Relaxed structures: amorphous In56Ga29Zn10W5 oxide

A learned potential made each cell by melting and quenching, and DFT then relaxed it at 0 K.

A cell of the glass, with its volume free (Ga12In22O61W2Zn4), relaxed in r2SCAN+rVV10:
101
Lattice="10.8178 0 0 0 10.8178 0 0 0 10.8178" pbc="T T T"
In 1.388 0.22 -0.001
In 1.384 7.643 0.205
O 0.108 9.364 0.188
O 9.01 2.876 0.354
O 8.44 7.851 0.424
O 5.836 9.266 0.419
O 3.463 10.526 0.515
O 2.602 6.037 0.703
Ga 4.174 1.71 0.899
O 5.486 6.396 1.11
O 4.468 3.571 1.196
O 8.101 5.165 1.221
In 7.008 0.081 1.252
O 10.659 6.545 1.379
O 0.616 3.426 1.58
W 8.533 3.413 1.965
O 2.219 8.465 1.953
O 0.64 0.37 2.065
In 3.771 7.034 2.256
O 5.482 0.978 2.396
Ga 6.547 5.584 2.434
O 8.26 1.575 2.549
O 2.978 1.783 2.522
In 9.191 7.717 2.493
O 6.815 3.602 2.591
Ga 1.131 2.079 2.835
In 0.703 5.19 2.794
O 7.965 9.612 2.809
Ga 1.345 9.677 2.957
In 3.764 3.778 3.225
O 9.563 4.032 3.338
O 2.669 5.639 3.353
O 7.527 6.832 3.485
In 9.54 0.187 3.61
O 5.183 5.342 3.677
O 4.617 8.306 3.661
O 10.523 9.059 3.687
In 4.005 0.648 3.95
O 1.624 3.514 4.031
O 10.238 6.429 4.093
In 6.615 1.786 4.177
In 6.585 8.717 4.252
O 0.151 1.505 4.375
O 2.458 10.195 4.371
O 4.592 2.548 4.766
O 5.678 10.63 4.925
O 1.866 7.562 4.957
Ga 3.325 8.659 4.984
O 8.294 0.677 5.215
In 8.91 5.143 5.219
Zn 2.636 5.811 5.331
Ga 0.043 7.791 5.269
O 7.255 3.451 5.365
Zn 5.791 4.855 5.427
Ga 0.722 2.941 5.579
O 7.653 8.473 6.064
O 9.932 3.614 6.259
O 1.606 4.557 6.396
O 4.377 8.624 6.447
O 4.216 5.367 6.504
O 10.723 9.155 6.538
O 7.267 5.744 6.58
In 8.414 2.249 6.688
O 9.926 6.55 6.687
O 1.778 1.984 6.883
Zn 5.544 10.073 6.908
In 8.692 10.089 6.887
In 3.269 3.519 7.338
Ga 8.28 7.213 7.434
O 6.905 0.478 7.541
O 9.743 0.901 7.642
O 2.075 7.205 7.607
In 4.139 7.14 7.887
Ga 0.749 0.934 7.974
In 0.683 5.585 7.966
Ga 0.886 8.583 8.038
O 5.099 3.067 8.202
In 6.673 4.584 8.29
O 8.704 8.757 8.525
O 4.441 0.037 8.567
O 7.665 2.761 8.653
O 1.461 10.21 8.683
Ga 6.014 1.536 8.787
O 5.62 8.495 8.825
O 2.477 4.463 9.08
O 7.894 6.179 9.089
O 5.22 5.834 9.21
O 0.145 7.307 9.314
O 10.488 4.547 9.458
Zn 9.079 1.647 9.647
O 0.24 1.625 9.678
O 3.273 8.385 9.871
W 4.486 9.744 10.017
Ga 9.249 9.242 10.231
In 6.529 7.348 10.347
In 1.142 3.388 10.391
In 3.977 4.878 10.549
In 9.457 5.975 10.515
O 8.451 0.043 10.579
O 5.673 1.093 10.569
O 2.671 1.955 10.576

A cell of the glass, with its volume free (Ga11In23O61W2Zn4), relaxed in r2SCAN+rVV10:
101
Lattice="10.9026 0 0 0 10.9026 0 0 0 10.9026" pbc="T T T"
O 3.32 3.294 0.177
W 1.615 4.122 0.185
In 2.871 7.318 0.203
O 3.663 9.377 0.197
In 9.381 6.306 0.301
O 0.831 7.683 0.373
Ga 8.216 9.576 0.437
O 9.996 10.232 0.615
O 8.358 2.222 0.704
O 10.671 4.558 0.75
O 6.777 8.442 0.794
O 5.606 1.044 1.131
O 2.379 5.524 1.141
O 2.64 0.485 1.508
O 5.33 4.6 1.46
O 9.598 7.758 1.977
Ga 3.38 9.755 1.997
O 10.562 1.523 2.106
In 9.357 3.34 2.193
O 7.843 10.509 2.215
O 1.859 3.37 2.346
Zn 3.824 3.801 2.308
Ga 0.748 7.823 2.255
O 2.78 7.963 2.309
Ga 1.482 1.569 2.391
O 8.527 5.345 2.371
In 9.885 10.517 2.698
In 6.704 8.814 2.838
In 6.555 4.932 2.994
In 6.279 1.212 3.117
O 0.722 9.468 3.071
O 4.86 9.902 3.117
O 0.403 6.407 3.42
O 5.884 6.977 3.444
O 7.574 2.93 3.492
Ga 9.421 6.628 3.491
O 4.619 2.447 3.632
In 1.276 4.64 3.954
O 3.396 5.206 3.972
O 1.745 0.952 4.124
O 10.305 3.543 4.124
In 3.811 7.215 4.08
O 8.212 8.438 4.406
O 6.628 10.665 4.721
O 9.895 0.002 4.75
O 3.114 8.959 4.894
O 8.902 5.936 5.133
In 1.259 9.808 5.081
Ga 4.84 9.781 5.098
In 3.399 1.877 5.203
O 6.366 4.903 5.163
In 8.387 3.867 5.301
Ga 8.315 10.113 5.299
In 0.196 1.861 5.383
O 1.848 3.323 5.474
Zn 4.479 4.693 5.546
In 7.092 6.952 5.533
O 0.664 7.867 5.809
O 5.336 8.092 5.862
O 4.196 0.228 6.153
O 9.381 2.352 6.409
O 1.195 0.348 6.561
O 4.136 3.183 6.82
O 0.348 5.251 6.83
O 3.478 5.944 6.796
O 6.649 1.514 7.115
O 8.457 10.371 7.128
W 10.869 7.044 7.228
O 9.32 7.892 7.224
In 2.293 4.276 7.42
O 7.954 4.23 7.452
Ga 8.409 1.255 7.596
O 6.998 7.093 7.703
In 5.966 3.287 7.907
In 4.844 7.07 7.879
In 5.075 0.336 8.023
O 0.965 2.704 7.95
In 10.057 3.79 8.172
Ga 1.492 0.937 8.276
O 0.965 7.769 8.532
In 7.753 8.954 8.454
O 5.6 9.271 8.561
O 5.688 5.089 8.731
Ga 7.738 5.654 8.673
O 9.717 5.773 8.89
O 3.196 0.712 8.952
O 9.072 2.14 9.056
O 0.229 0.054 9.252
O 5.601 1.893 9.542
O 1.695 4.873 9.456
O 4.535 7.003 9.987
O 8.99 8.291 10.031
In 0.07 9.085 9.976
O 7.617 10.74 9.979
O 7.563 5.65 10.508
Zn 5.377 8.821 10.48
In 10.094 1.3 10.699
Zn 5.613 5.379 10.681
Ga 6.933 1.419 10.785
O 0.973 2.378 10.789
In 3.827 1.305 10.859

A cell of the glass, with its volume free (Ga12In22O61W2Zn4), relaxed in r2SCAN+rVV10:
101
Lattice="10.8913 0 0 0 10.8913 0 0 0 10.8913" pbc="T T T"
O 1.381 5.221 0.117
In 6.191 9.218 0.063
In 8.185 2.689 0.152
O 3.129 3.238 0.428
In 10.1 9.881 0.543
O 6.312 7.212 0.796
O 10.181 7.825 0.951
O 6.957 1.007 1.066
In 2.884 9.17 1.137
O 8.071 9.455 1.179
O 3.426 0.523 1.576
Ga 4.643 6.086 1.6
O 0.707 2.403 1.746
Zn 1.815 4.224 1.771
In 8.239 7.448 1.796
O 0.951 10.068 1.87
O 8.911 5.495 1.982
Ga 1.667 0.91 2.191
O 8.16 3.04 2.264
O 5.841 4.821 2.276
O 3.76 7.678 2.295
O 5.845 9.719 2.276
W 7.316 0.005 2.503
O 9.197 0.269 2.692
O 3.367 5.022 2.73
In 9.867 2.254 2.949
O 0.981 5.654 2.912
Ga 7.517 4.7 3.071
Ga 10.186 5.923 3.265
O 7.16 6.932 3.549
O 9.776 7.755 3.629
In 4.176 0.626 3.692
O 6.365 1.102 3.674
In 0.16 9.375 3.74
In 2.544 6.713 3.868
O 2.022 0.755 3.979
In 5.713 8.319 4.072
In 4.661 4.366 4.204
O 7.631 9.756 4.257
O 9.112 5.209 4.626
O 4.32 9.717 4.647
O 10.644 2.72 4.732
O 6.711 3.996 4.73
O 4.521 6.638 4.733
O 1.73 8.471 4.693
O 4.473 2.296 4.88
In 8.45 7.205 5.243
O 10.411 10.6 5.228
Ga 6.437 2.212 5.297
Ga 8.577 10.705 5.566
O 8.195 1.655 5.722
In 0.885 1.264 5.775
O 1.671 6.022 5.811
In 9.363 3.637 6.023
O 1.904 3.085 6.159
O 6.678 7.744 6.198
O 3.859 4.567 6.287
Zn 0.946 7.811 6.377
O 9.971 7.551 6.593
In 3.674 9.667 6.597
In 5.116 6.25 6.712
O 2.589 0.564 6.976
O 5.865 2.296 7.123
In 3.782 2.404 7.128
W 1.855 4.696 7.076
O 5.541 10.513 7.139
O 8.324 9.885 7.235
O 0.105 4.464 7.487
O 8.403 4.566 7.521
O 10.735 1.111 7.726
O 4.629 8.041 7.746
O 1.99 8.857 7.714
Ga 6.552 9.016 7.695
Zn 6.839 3.656 8.223
O 5.567 5.11 8.331
O 2.403 5.942 8.436
In 9.286 8.047 8.438
Ga 6.007 0.86 8.533
In 1.225 10.638 8.545
O 2.634 3.525 8.553
In 8.984 0.459 8.747
O 7.283 7.765 9.002
O 7.524 1.954 9.092
Ga 9.465 4.742 9.066
O 4.432 1.445 9.24
In 3.213 7.72 9.252
O 10.303 9.641 9.316
O 10.124 6.428 9.433
O 6.901 10.305 9.368
In 6.351 6.064 9.942
Ga 2.897 4.65 10.039
O 7.717 4.552 10.114
O 10.034 3.433 10.179
O 1.738 0.754 10.316
O 4.19 9.26 10.425
Zn 0.387 2.124 10.492
O 4.175 5.971 10.631
O 1.696 8.135 10.616
Ga 3.416 1.548 10.714
O 9.631 0.919 10.797
Ga 0.427 6.764 10.84

A cell of the glass, with its volume free (Ga11In23O61W2Zn4), relaxed in r2SCAN+rVV10:
101
Lattice="10.8517 0 0 0 10.8517 0 0 0 10.8517" pbc="T T T"
Ga 6.072 5.675 0.039
O 2.257 7.38 0.285
O 2.792 2.652 0.443
O 0.629 9.868 0.435
Ga 5.989 2.357 0.599
In 3.293 0.681 0.677
O 4.936 7.038 0.708
Zn 9.408 6.743 0.821
O 10.588 2.373 0.891
In 8.881 3.659 1.021
O 7.63 5.453 0.99
Ga 10.797 0.56 1.328
O 3.834 9.615 1.308
O 7.588 2.121 1.489
Ga 3.254 6.203 1.47
O 1.89 4.867 1.685
O 6.728 10.028 1.692
O 4.727 1.836 1.826
In 1.902 9.002 1.927
Ga 3.443 3.295 2.076
O 4.547 4.82 2.091
O 1.68 0.51 2.215
O 8.746 7.723 2.351
In 5.354 8.583 2.38
O 9.634 4.908 2.517
O 3.365 7.475 2.802
O 9.876 10.803 2.803
In 7.841 0.397 2.9
O 0.61 7.791 2.982
In 8.002 6.008 3.269
In 0.593 4.425 3.368
O 6.15 7.019 3.489
O 2.435 3.131 3.663
Ga 5.09 5.541 3.746
In 9.82 8.797 3.742
In 1.327 1.265 4.154
O 6.837 1.682 4.15
O 10.598 2.688 4.167
O 2.311 9.519 4.212
O 5.129 9.508 4.302
In 2.053 7.183 4.415
O 6.522 4.603 4.539
O 3.506 5.548 4.626
O 8.282 9.941 4.734
O 3.401 0.891 4.928
O 0.779 5.651 5.094
O 8.48 6.641 5.239
W 3.65 10.049 5.347
O 4.699 3.018 5.365
Ga 3.095 3.908 5.362
W 6.449 2.698 5.531
In 6.721 8.882 5.704
O 10.755 8.538 5.849
O 0.356 0.769 6.027
O 8.159 3.42 6.019
O 3.068 8.015 6.049
In 10.193 2.704 6.216
O 1.782 3.097 6.383
In 10.192 6.529 6.42
In 7.188 5.498 6.521
O 5.864 7.113 6.529
O 5.071 9.85 6.722
In 9.59 10.31 6.702
O 6.404 1.371 6.82
O 2.634 10.406 6.997
O 3.53 5.128 7.146
Ga 4.145 6.894 7.115
O 8.017 9.111 7.347
O 10.466 4.469 7.407
In 1.49 8.742 7.426
O 6.196 3.905 7.501
Zn 1.562 4.655 7.594
In 1.963 1.387 7.697
O 9.136 1.394 7.666
O 8.601 6.195 7.993
O 0.775 6.85 8.091
O 3.883 2.028 8.229
In 5.022 0.242 8.403
In 7.419 2.415 8.407
O 0.049 9.902 8.414
O 3.281 7.65 8.637
In 4.396 3.964 8.701
In 7.425 7.849 8.87
Ga 9.553 4.943 8.977
O 0.789 2.345 9.081
O 6.017 6.346 9.177
Zn 9.971 1.565 9.49
O 2.405 4.825 9.471
Ga 1.919 6.607 9.533
O 6.092 9.391 9.574
O 8.719 3.415 9.682
O 3.434 10.54 9.688
O 6.33 1.295 9.871
Ga 10.164 9.472 10.051
O 9.066 8.028 10.209
In 4.22 8.617 10.254
O 5.53 3.909 10.488
O 10.467 5.313 10.539
O 9.176 0.15 10.572
Zn 7.26 10.495 10.747
In 1.129 3.694 10.764

A cell of the glass, with its volume free (Ga12In22O61W2Zn4), relaxed in r2SCAN+rVV10:
101
Lattice="10.9728 0 0 0 10.9728 0 0 0 10.9728" pbc="T T T"
O 5.825 1.815 0.433
O 2.846 2.769 0.418
O 10.254 4.503 0.449
In 1.633 7.23 0.469
W 1.172 3.406 0.614
In 9.307 6.423 0.666
In 7.074 8.931 0.887
O 5.28 4.77 1.019
O 9.062 10.156 0.966
O 1.66 5.005 1.292
In 6.885 3.62 1.525
O 3.494 10.815 1.533
O 8.552 2.336 1.607
O 0.9 10.247 1.616
O 0.501 2.267 1.797
O 0.064 7.1 1.893
O 5.441 8.1 1.873
Ga 8.442 0.562 2.016
O 8.45 7.781 2.135
O 6.791 10.681 2.126
O 8.268 5.144 2.189
In 10.276 9.045 2.243
O 2.792 7.451 2.284
In 5.066 0.931 2.363
In 4.633 6.287 2.351
In 9.701 3.649 2.75
Zn 3.852 9.123 2.706
In 1.831 0.543 3.013
O 6.119 2.637 3.196
In 1.414 6.057 3.281
Ga 7.892 6.669 3.528
O 3.464 1.742 3.589
O 0.347 4.374 3.729
O 3.41 5.206 3.769
O 8.522 0.269 3.913
O 6.23 5.794 3.901
O 5.105 10.254 3.856
In 4.457 3.475 4.24
Ga 6.95 10.021 4.156
O 10.633 9.159 4.253
O 2.599 9.939 4.268
O 0.437 1.25 4.36
O 7.518 8.325 4.629
O 9.118 3.136 4.754
O 9.017 6.267 4.993
O 1.452 7.088 5.115
Ga 1.33 8.904 5.094
In 0.369 3.042 5.348
In 10.198 10.877 5.319
In 7.479 1.884 5.392
In 4.26 0.24 5.469
O 5.328 2.163 5.679
Ga 5.829 6.015 5.703
O 4.619 7.405 5.832
O 6.643 10.904 5.83
Zn 8.557 4.695 5.937
In 2.931 5.998 6.081
O 4.613 4.681 6.184
Ga 8.297 7.637 6.235
O 1.697 4.31 6.333
O 0.775 9.885 6.584
O 8.967 0.732 6.726
O 2.976 1.435 6.664
O 7.497 3.431 6.874
O 7.198 6.203 6.929
Ga 5.232 8.526 7.189
O 4.028 9.901 7.191
O 0.298 2.201 7.314
In 4.295 2.913 7.355
O 7.07 8.798 7.374
O 9.608 7.9 7.509
Ga 7.622 10.573 7.508
O 2.299 7.007 7.846
In 2.195 10.862 7.751
Ga 1.221 3.648 8.068
In 0.277 6.887 8.099
O 10.706 4.881 8.301
O 6.471 0.896 8.38
In 10.117 1.015 8.636
Ga 7.305 3.349 8.669
O 2.965 3.847 8.664
O 5.183 7.394 8.693
Zn 7.034 6.637 8.93
O 8.792 10.423 9.002
O 5.501 3.078 9.158
Ga 3.468 7.405 9.252
O 0.928 0.116 9.356
O 8.82 2.491 9.382
Zn 9.336 8.69 9.418
O 3.736 0.689 9.557
O 7.892 4.908 9.601
Ga 9.696 4.105 9.686
W 5.488 0.804 9.903
O 0.575 2.994 9.884
O 10.774 7.382 10.142
O 2.549 8.709 10.196
In 4.089 4.228 10.383
O 7.947 7.611 10.394
O 5.919 10.16 10.437
O 3.219 6.115 10.522
In 2.141 10.603 10.945

A cell of the glass, with its volume free (Ga12In22O61W2Zn4), relaxed in r2SCAN+rVV10:
101
Lattice="10.9617 0 0 0 10.9617 0 0 0 10.9617" pbc="T T T"
Ga 6.187 4.233 0.331
O 4.129 3.833 0.413
O 9.345 6.861 0.369
In 7.723 1.331 0.629
Ga 5.582 7.085 0.619
O 1.23 7.686 0.832
O 5.541 0.224 0.923
Ga 4.711 1.915 1.032
O 3.792 6.788 1.045
In 0.063 1.625 1.378
In 0.316 5.724 1.393
In 8.471 8.631 1.391
O 6.495 8.274 1.594
Ga 2.586 10.639 1.574
O 6.279 2.754 1.693
Ga 3.767 5.021 1.848
O 5.776 5.35 1.912
O 3.215 1.388 1.984
O 7.945 10.593 2.029
O 0.828 10.797 2.195
O 3.596 9.306 2.308
O 9.104 2.034 2.441
O 2.108 5.681 2.507
Ga 2.728 7.584 2.514
O 0.73 3.146 2.629
In 5.706 10.034 2.592
O 9.838 8.234 2.914
O 9.969 5.54 2.988
O 4.002 3.806 3.337
Zn 2.448 2.582 3.378
Ga 8.283 0.706 3.513
In 6.247 3.986 3.511
In 9.898 3.506 3.734
O 1.491 8.188 3.824
O 6.525 0.999 3.897
In 0.1 9.755 3.962
O 7.703 6.824 4.145
O 3.912 7.106 4.189
W 9.448 6.892 4.292
O 6.132 9.068 4.268
O 9.598 0.124 4.649
O 7.933 3.572 4.672
Zn 3.642 5.161 4.729
Ga 5.855 7.252 4.771
O 5.626 5.35 5.058
O 2.132 1.725 5.178
Ga 2.649 8.052 5.259
O 10.049 8.26 5.419
O 9.868 5.665 5.54
Zn 6.302 1.895 5.569
O 10.337 2.79 5.633
O 3.63 9.548 5.636
O 4.552 0.804 5.72
O 2.221 4.861 5.887
O 1.183 10.207 5.896
W 2.863 0.258 6.088
In 5.979 9.992 6.13
O 6.338 7.877 6.437
In 1.188 3.168 6.631
O 7.33 0.544 6.706
In 9.539 0.833 6.665
In 8.882 4.132 6.651
O 1.92 7.397 6.792
O 5.86 3.04 7.021
Zn 5.903 4.952 7.02
In 0.146 8.52 7.225
Ga 2.746 5.745 7.514
O 2.873 0.583 7.841
O 7.677 5.333 7.807
O 4.525 6.068 7.777
O 0.335 1.474 7.896
O 8.748 2.426 7.937
O 10.721 4.317 7.936
O 9.665 10.022 7.86
O 5.101 9.823 8.034
O 2.438 3.895 8.188
In 5.595 7.775 8.324
In 6.766 1.991 8.528
O 10.282 7.033 8.703
Ga 0.428 5.556 9.105
O 1.155 9.092 9.066
O 7.478 8.254 9.196
Ga 8.352 9.877 9.161
In 1.338 0.18 9.255
O 2.099 6.29 9.27
In 10.318 2.768 9.371
In 8.293 6.356 9.483
O 7.16 0.246 9.696
In 3.028 2.954 9.806
In 4.964 10.52 9.945
O 4.657 1.703 9.988
O 4.801 8.308 10.219
O 7.255 3.098 10.294
In 2.758 8.004 10.326
O 6.393 5.887 10.392
In 10.721 8.262 10.43
O 1.336 1.898 10.498
O 0.018 4.577 10.634
O 2.814 10.283 10.696
O 9.667 1.482 10.798
O 9.36 9.71 10.754
